Relaxed structures from a DFT study of MgCp2 adsorbed on a free sheet of graphene

They can include metastable forms and reference structures, such as a clean host or a free molecule. Learned potentials proposed many of the starting structures, and made any amorphous part.

A slab (C60H10Mg), relaxed in r2SCAN+rVV10 with the first atom held:
71
Lattice="12.2736 0 0 -6.1368 10.6293 0 0 0 21" pbc="T T F"
C 0 0 5.001
C 2.455 0 5.013
C 4.91 0 5.02
C 7.365 0 5.011
C 9.819 0 4.999
C 0 1.417 4.995
C 2.456 1.417 5.009
C 4.91 1.417 5.019
C 7.365 1.417 5.007
C 9.819 1.418 4.995
C -1.227 2.126 4.994
C 1.228 2.126 4.997
C 3.683 2.126 5.015
C 6.138 2.126 5.015
C 8.592 2.126 4.997
C -1.226 3.543 4.991
C 1.228 3.544 4.993
C 3.683 3.543 5.014
C 6.137 3.543 5.016
C 8.592 3.543 5.001
C -2.454 4.252 4.998
C 0.001 4.252 4.988
C 2.455 4.252 5.006
C 4.91 4.252 5.018
C 7.365 4.252 5.011
C -2.454 5.669 5.003
C 0.001 5.669 4.995
C 2.455 5.669 5.01
C 4.91 5.669 5.018
C 7.365 5.669 5.016
C -3.682 6.378 5.013
C -1.226 6.378 5.001
C 1.228 6.378 5.005
C 3.682 6.378 5.016
C 6.137 6.378 5.019
C -3.681 7.795 5.016
C -1.226 7.795 5.012
C 1.228 7.795 5.012
C 3.683 7.795 5.014
C 6.137 7.795 5.016
C -4.909 8.504 5.014
C -2.454 8.504 5.017
C 0.001 8.504 5.015
C 2.455 8.503 5.012
C 4.91 8.503 5.012
C -4.909 9.921 5.009
C -2.454 9.921 5.019
C 0.001 9.921 5.018
C 2.455 9.921 5.007
C 4.91 9.921 5.004
H -1.144 5.138 7.536
H 0.335 2.882 7.581
H 9.217 0.704 7.652
H 7.745 2.963 7.668
C -0.014 3.434 8.441
C -0.793 4.621 8.418
C 8.912 1.261 8.527
C 8.135 2.449 8.535
Mg 10.22 2.962 9.431
C 0.24 3.105 9.797
C -1.018 5.023 9.758
C 9.2 0.918 9.872
C 7.945 2.838 9.885
H 0.82 2.263 10.147
H -1.567 5.898 10.073
H 9.763 0.056 10.2
H 7.384 3.698 10.224
C -0.38 4.087 10.61
C 8.603 1.893 10.711
H -0.359 4.123 11.69
H 8.633 1.905 11.791

A slab (C60H10Mg), relaxed in r2SCAN+rVV10 with the first atom held:
71
Lattice="12.2736 0 0 -6.1368 10.6293 0 0 0 21" pbc="T T F"
C 0 0 5.001
C 2.454 0 4.993
C 4.909 0 4.994
C 7.364 0 5.001
C 9.819 0 5.004
C 0 1.417 5.002
C 2.454 1.417 5.001
C 4.909 1.417 5
C 7.364 1.418 4.998
C 9.819 1.418 4.999
C -1.228 2.127 4.997
C 1.227 2.126 5.003
C 3.682 2.126 5.002
C 6.137 2.126 4.998
C 8.591 2.127 4.993
C -1.228 3.544 4.985
C 1.226 3.544 5.002
C 3.682 3.543 5.003
C 6.137 3.544 4.992
C 8.592 3.544 4.977
C -2.455 4.253 4.97
C -0.001 4.253 4.991
C 2.454 4.252 5.003
C 4.909 4.252 4.997
C 7.364 4.253 4.977
C -2.455 5.669 4.958
C -0.002 5.67 4.983
C 2.454 5.669 5.002
C 4.91 5.669 4.995
C 7.365 5.669 4.967
C -3.682 6.378 4.955
C -1.229 6.378 4.965
C 1.226 6.378 4.995
C 3.682 6.378 5.002
C 6.137 6.377 4.983
C -3.682 7.794 4.962
C -1.228 7.794 4.969
C 1.227 7.795 4.997
C 3.682 7.795 5.003
C 6.137 7.795 4.989
C -4.909 8.503 4.981
C -2.455 8.503 4.968
C -0.001 8.503 4.988
C 2.454 8.504 5.004
C 4.909 8.503 5
C -4.909 9.92 4.993
C -2.455 9.92 4.985
C 0 9.921 4.995
C 2.455 9.921 5.004
C 4.909 9.921 5.003
C 8.434 6.148 8.239
H 7.38 6.382 8.191
C -2.776 7.088 8.226
H -2.878 8.162 8.165
H 8.449 3.918 8.311
C 8.998 4.849 8.302
C -1.863 4.984 8.328
C -1.555 6.368 8.279
H -0.564 6.798 8.266
H -1.148 4.175 8.358
Mg -2.709 5.972 10.26
H -4.217 7.851 12.108
H 7.366 5.257 12.226
C 8.374 5.646 12.225
C -3.536 7.014 12.164
C -2.121 7.094 12.205
H -1.535 8.001 12.188
C -2.71 4.878 12.305
C -1.61 5.774 12.292
H 9.622 3.803 12.379
H -0.567 5.499 12.355
